Relaxed surfaces of NaScO2 (R-3m)

Miller indices refer to the conventional cell with roughly a = 3.2 Å, c = 16.3 Å. A slab's termination, or an adsorbate's site, needn't be the most stable one. Unless it was free, the lattice is the bulk crystal's, which may come from another functional.

A (10-14) slab (4 Na, 8 O and 4 Sc atoms), relaxed in r2SCAN:
16
Lattice="3.1564 0 0 0 6.5114 0 0 0 21.9701" pbc="T T F"
Na 1.578 1.934 7.469
O 0 3.795 7.499
O 0 0.066 7.727
Sc 1.578 5.096 7.704
O 1.578 5.28 9.727
Sc 0 0.24 9.82
Na 0 3.429 9.872
O 1.578 1.623 9.994
O 0 0.298 11.976
Na 1.578 5.004 12.098
Sc 1.578 1.682 12.15
O 0 3.152 12.243
O 1.578 1.855 14.244
Sc 0 3.336 14.266
O 1.578 4.637 14.471
Na 0 6.499 14.501

A (10-14) slab with H2O added as an adsorbate (2 H, 8 Na, 17 O and 8 Sc atoms), relaxed in r2SCAN with the first 16 atoms held:
35
Lattice="6.3128 0 0 0 6.5114 0 0 0 21.9701" pbc="T T F"
Na 1.578 1.934 6.219
Na 4.735 1.934 6.219
O 0 3.795 6.249
O 3.156 3.795 6.249
O 0 0.066 6.477
O 3.156 0.066 6.477
Sc 1.578 5.096 6.454
Sc 4.735 5.096 6.454
O 1.578 5.28 8.477
O 4.735 5.28 8.477
Sc 0 0.24 8.57
Sc 3.156 0.24 8.57
Na 0 3.429 8.622
Na 3.156 3.429 8.622
O 1.578 1.623 8.744
O 4.735 1.623 8.744
O 0.002 0.301 10.724
O 3.154 0.297 10.728
Sc 1.582 1.688 10.886
Sc 4.729 1.693 10.898
Na 1.587 4.998 10.853
Na 4.725 5.002 10.865
O 3.156 3.145 11.012
O 0 3.162 10.991
O 1.571 1.847 12.993
O 4.75 1.854 12.976
Sc 0.006 3.327 13.005
Sc 3.124 3.279 13.088
O 1.578 4.633 13.214
Na 0.008 6.508 13.242
Na 3.154 6.502 13.21
O 4.761 4.664 13.282
H 4.211 4.279 14.809
O 3.623 3.675 15.369
H 2.923 4.23 15.724

A (10-14) slab with H2O added as an adsorbate (2 H, 8 Na, 17 O and 8 Sc atoms), relaxed in r2SCAN with the first 16 atoms held:
35
Lattice="6.3128 0 0 0 6.5114 0 0 0 21.9701" pbc="T T F"
Na 1.578 1.934 6.219
Na 4.735 1.934 6.219
O 0 3.795 6.249
O 3.156 3.795 6.249
O 0 0.066 6.477
O 3.156 0.066 6.477
Sc 1.578 5.096 6.454
Sc 4.735 5.096 6.454
O 1.578 5.28 8.477
O 4.735 5.28 8.477
Sc 0 0.24 8.57
Sc 3.156 0.24 8.57
Na 0 3.429 8.622
Na 3.156 3.429 8.622
O 1.578 1.623 8.744
O 4.735 1.623 8.744
O 3.158 0.301 10.724
O 6.311 0.301 10.724
Sc 1.578 1.679 10.901
Sc 4.735 1.672 10.89
Na 1.578 5.02 10.87
Na 4.735 5.018 10.867
O 3.162 3.159 10.996
O 6.307 3.159 10.996
O 1.578 1.877 12.964
O 4.735 1.858 13
Sc 3.174 3.317 13.007
Sc 6.295 3.317 13.008
O 4.735 4.63 13.235
O 1.578 4.617 13.279
Na 6.301 0.049 13.402
Na 3.173 0.05 13.404
H 1.584 5.369 14.592
O 1.59 6.138 15.278
H 1.58 5.74 16.15

A (10-14) slab with H2O added as an adsorbate (2 H, 8 Na, 17 O and 8 Sc atoms), relaxed in r2SCAN with the first 16 atoms held:
35
Lattice="6.3128 0 0 0 6.5114 0 0 0 21.9701" pbc="T T F"
Na 1.578 1.934 6.219
Na 4.735 1.934 6.219
O 0 3.795 6.249
O 3.156 3.795 6.249
O 0 0.066 6.477
O 3.156 0.066 6.477
Sc 1.578 5.096 6.454
Sc 4.735 5.096 6.454
O 1.578 5.28 8.477
O 4.735 5.28 8.477
Sc 0 0.24 8.57
Sc 3.156 0.24 8.57
Na 0 3.429 8.622
Na 3.156 3.429 8.622
O 1.578 1.623 8.744
O 4.735 1.623 8.744
O 0 0.302 10.728
O 3.156 0.298 10.726
Sc 1.581 1.682 10.896
Sc 4.732 1.682 10.895
Na 1.578 5.012 10.867
Na 4.735 5.012 10.865
O 0 3.161 10.997
O 3.157 3.16 11
O 1.581 1.858 12.977
O 4.732 1.858 12.977
Sc 0 3.315 13.013
Sc 3.157 3.317 13.027
Na 6.312 0.073 13.308
O 1.583 4.623 13.266
O 4.73 4.623 13.268
Na 3.155 6.506 13.313
H 0.762 5.115 14.995
H 5.554 5.117 15.003
O 0.004 5.487 15.485

A (10-14) slab with H2O added as an adsorbate (2 H, 8 Na, 17 O and 8 Sc atoms), relaxed in r2SCAN with the first 16 atoms held:
35
Lattice="6.3128 0 0 0 6.5114 0 0 0 21.9701" pbc="T T F"
Na 1.578 1.934 6.219
Na 4.735 1.934 6.219
O 0 3.795 6.249
O 3.156 3.795 6.249
O 0 0.066 6.477
O 3.156 0.066 6.477
Sc 1.578 5.096 6.454
Sc 4.735 5.096 6.454
O 1.578 5.28 8.477
O 4.735 5.28 8.477
Sc 0 0.24 8.57
Sc 3.156 0.24 8.57
Na 0 3.429 8.622
Na 3.156 3.429 8.622
O 1.578 1.623 8.744
O 4.735 1.623 8.744
O 0.004 0.301 10.723
O 3.152 0.301 10.722
Na 1.578 5.016 10.849
Na 4.735 5.019 10.844
Sc 1.578 1.675 10.89
Sc 4.734 1.671 10.91
O 3.157 3.15 10.985
O 0 3.15 10.985
O 1.578 1.879 13.008
O 4.734 1.877 12.996
Sc 3.168 3.367 12.992
Sc 6.301 3.367 12.992
O 1.578 4.632 13.182
O 4.734 4.661 13.211
Na 3.163 6.474 13.4
Na 6.303 6.475 13.399
H 1.576 1.325 14.458
O 1.575 0.683 15.246
H 1.575 1.21 16.047
